Relaxed surfaces of Ni2NbGa (Fm-3m)

Miller indices refer to the conventional cell with roughly a = 5.9 Å. A slab's termination, or an adsorbate's site, needn't be the most stable one. Unless it was free, the lattice is the bulk crystal's, which may come from another functional.

A (110) slab (7 Ga, 7 Nb and 14 Ni atoms), relaxed in r2SCAN:
28
Lattice="4.1959 0 0 0 5.9339 0 0 0 27.3678" pbc="T T F"
Nb 0 0 7.337
Ga 0 2.967 7.397
Ni 2.098 1.459 7.542
Ni 2.098 4.475 7.542
Ni 0 1.391 9.376
Ni 0 4.543 9.376
Ga 2.098 0 9.536
Nb 2.098 2.967 9.501
Ga 0 2.967 11.536
Nb 0 0 11.587
Ni 2.098 1.479 11.621
Ni 2.098 4.454 11.621
Ga 2.098 0 13.684
Ni 0 1.509 13.684
Nb 2.098 2.967 13.684
Ni 0 4.425 13.684
Ni 2.098 1.479 15.747
Ni 2.098 4.454 15.747
Nb 0 0 15.781
Ga 0 2.967 15.832
Ga 2.098 0 17.832
Nb 2.098 2.967 17.867
Ni 0 1.391 17.992
Ni 0 4.543 17.992
Ni 2.098 1.459 19.825
Ni 2.098 4.475 19.825
Nb 0 0 20.031
Ga 0 2.967 19.971

A (111) slab (10 Ga, 10 Nb and 20 Ni atoms), relaxed in r2SCAN:
40
Lattice="4.1959 0 0 0 7.2676 0 0 0 31.9098" pbc="T T F"
Ga 0 2.443 7.658
Ni 2.098 1.291 8.461
Ni 0 4.817 8.468
Nb 2.098 3.65 9.04
Nb 0 0.004 9.056
Ni 2.098 6.089 9.662
Ni 0 2.334 10.171
Ga 0 4.84 10.844
Ga 2.098 1.161 10.869
Ni 2.098 3.592 11.612
Ni 0 0.017 11.655
Nb 2.098 6.029 12.456
Nb 0 2.433 12.605
Ni 2.098 1.166 13.38
Ni 0 4.894 13.4
Ga 0 0.004 14.217
Ga 2.098 3.635 14.255
Ni 2.098 6.065 15.025
Ni 0 2.424 15.166
Nb 2.098 1.211 15.955
Nb 0 4.845 15.955
Ni 0 7.266 16.744
Ni 2.098 3.625 16.885
Ga 0 2.418 17.693
Ga 2.098 6.055 17.655
Ni 2.098 1.256 18.53
Ni 0 4.797 18.51
Nb 0 7.257 19.305
Nb 2.098 3.661 19.454
Ni 0 2.406 20.255
Ni 2.098 6.098 20.298
Ga 2.098 1.261 21.041
Ga 0 4.85 21.066
Ni 0 0.088 21.738
Ni 2.098 3.601 22.247
Nb 0 2.418 22.854
Nb 2.098 6.04 22.87
Ni 2.098 1.132 23.449
Ni 0 4.873 23.442
Ga 0 7.247 24.252

A (331) slab (16 Ga, 16 Nb and 32 Ni atoms), relaxed in r2SCAN:
64
Lattice="8.3918 0 0 2.098 9.1448 0 0 0 25.6707" pbc="T T F"
Ga 4.265 2.773 7.548
Nb 4.247 0.039 8.099
Ni 2.203 1.402 8.068
Ni 6.293 1.42 8.081
Nb 0.053 0.1 8.228
Ni 4.254 5.134 8.47
Ni 4.24 7.744 8.479
Ga 2.079 6.31 8.647
Ni 8.452 7.788 8.624
Ga 6.402 6.315 8.74
Ni 8.435 4.893 9.19
Nb 2.291 3.579 9.282
Ni 8.449 2.257 9.386
Nb 6.187 3.572 9.38
Ni 4.184 1.811 9.934
Ga 2.106 0.425 10.195
Ga 6.352 0.546 10.227
Ni 6.336 8.281 10.444
Ni 2.117 8.071 10.464
Nb 4.253 6.589 10.666
Nb 8.362 6.731 10.844
Ni 2.082 5.347 11.129
Ga 8.398 3.828 11.416
Ni 6.314 5.207 11.385
Ni 2.14 2.521 11.629
Ga 4.232 3.849 11.554
Ni 6.311 2.457 11.844
Nb 8.458 1.026 11.988
Nb 4.171 0.972 12.237
Ni 4.157 8.509 12.438
Ni 8.463 8.778 12.511
Ga 2.084 7.183 12.849
Ga 6.308 7.256 12.822
Ni 8.321 5.661 13.16
Ni 4.235 5.93 13.233
Nb 2.123 4.323 13.434
Nb 6.227 4.268 13.683
Ni 8.375 2.838 13.827
Ni 4.154 2.773 14.041
Ga 2.062 1.446 14.117
Ni 8.372 0.088 14.286
Ga 6.288 1.467 14.254
Ni 6.31 9.093 14.541
Nb 8.421 7.709 14.827
Nb 4.139 7.85 15.004
Ni 2.056 6.159 15.226
Ni 6.275 6.369 15.207
Ga 8.334 4.748 15.443
Ga 4.188 4.869 15.476
Ni 2.11 3.483 15.737
Nb 8.498 1.723 16.291
Ni 6.237 3.038 16.285
Nb 4.003 1.715 16.388
Ni 6.251 0.401 16.481
Ga 1.99 8.124 16.931
Ni 8.332 6.651 17.046
Ga 6.313 8.129 17.023
Ni 2.04 0.161 17.201
Ni 4.152 6.695 17.192
Nb 6.241 5.195 17.443
Ni 4.091 3.892 17.602
Ni 8.393 3.875 17.59
Nb 2.047 5.255 17.572
Ga 2.029 2.522 18.123

A (311) slab (14 Ga, 14 Nb and 28 Ni atoms), relaxed in r2SCAN:
56
Lattice="4.1959 0 0 0 13.9163 0 0 0 27.304" pbc="T T F"
Nb 0 13.901 7.961
Ni 2.098 4.733 8.087
Ga 0 8.841 8.198
Ni 0 11.33 8.224
Ga 2.098 2.11 8.254
Ni 0 6.347 8.654
Ni 2.098 7.667 8.727
Ni 2.098 12.775 8.69
Nb 0 3.912 9.13
Nb 2.098 10.28 9.178
Ni 0 1.565 9.752
Ga 2.098 5.691 10.195
Ga 0 12.524 10.247
Ni 2.098 3.104 10.637
Nb 2.098 0.521 10.741
Ni 0 10.093 10.721
Nb 0 7.609 10.756
Ni 2.098 11.847 11.398
Ni 0 5.058 11.475
Ga 2.098 9.453 11.939
Ga 0 2.596 11.952
Ni 0 0.072 12.241
Ni 2.098 6.975 12.27
Nb 2.098 4.42 12.793
Nb 0 11.395 12.836
Ni 2.098 1.767 13.069
Ni 0 8.75 13.123
Ga 0 6.326 13.652
Ga 2.098 13.284 13.652
Ni 0 3.901 14.181
Ni 2.098 10.884 14.235
Nb 0 1.257 14.468
Nb 2.098 8.231 14.511
Ni 2.098 5.676 15.034
Ni 0 12.579 15.063
Ga 2.098 3.198 15.365
Ga 0 10.055 15.352
Ni 0 7.593 15.829
Ni 2.098 0.804 15.906
Nb 0 5.042 16.548
Ni 0 2.558 16.583
Nb 2.098 12.13 16.563
Ni 2.098 9.548 16.667
Ga 0 0.128 17.057
Ga 2.098 6.961 17.109
Ni 0 11.086 17.552
Nb 2.098 2.371 18.126
Nb 0 8.739 18.174
Ni 2.098 4.984 18.577
Ni 2.098 13.792 18.614
Ni 0 6.304 18.65
Ni 0 1.321 19.08
Ga 0 3.81 19.106
Ga 2.098 10.541 19.05
Ni 2.098 7.918 19.217
Nb 0 12.666 19.343

A (211) slab (9 Ga, 9 Nb and 18 Ni atoms), relaxed in r2SCAN:
36
Lattice="4.1959 0 0 0 10.2779 0 0 0 24.4701" pbc="T T F"
Ga 2.098 8.502 7.358
Ni 2.098 5.92 7.584
Nb 2.098 3.248 7.725
Ni 2.098 0.706 7.763
Ni 0 7.34 7.84
Ni 0 2.139 8.44
Ga 0 4.973 8.53
Nb 0 9.833 8.532
Nb 2.098 6.921 9.706
Ga 2.098 1.685 9.935
Ni 2.098 4.389 9.927
Ni 2.098 9.422 9.961
Ni 0 0.742 10.891
Nb 0 3.375 10.913
Ni 0 5.98 11.031
Ga 0 8.509 11.123
Nb 2.098 0 12.235
Ga 2.098 5.139 12.235
Ni 2.098 7.644 12.18
Ni 2.098 2.634 12.291
Ga 0 1.768 13.347
Ni 0 4.298 13.439
Nb 0 6.903 13.557
Ni 0 9.536 13.579
Ni 2.098 0.856 14.509
Ni 2.098 5.889 14.543
Ga 2.098 8.592 14.535
Nb 2.098 3.357 14.764
Nb 0 0.445 15.938
Ga 0 5.304 15.94
Ni 0 8.139 16.03
Ni 0 2.938 16.63
Nb 2.098 7.03 16.745
Ni 2.098 9.572 16.707
Ni 2.098 4.357 16.887
Ga 2.098 1.776 17.112
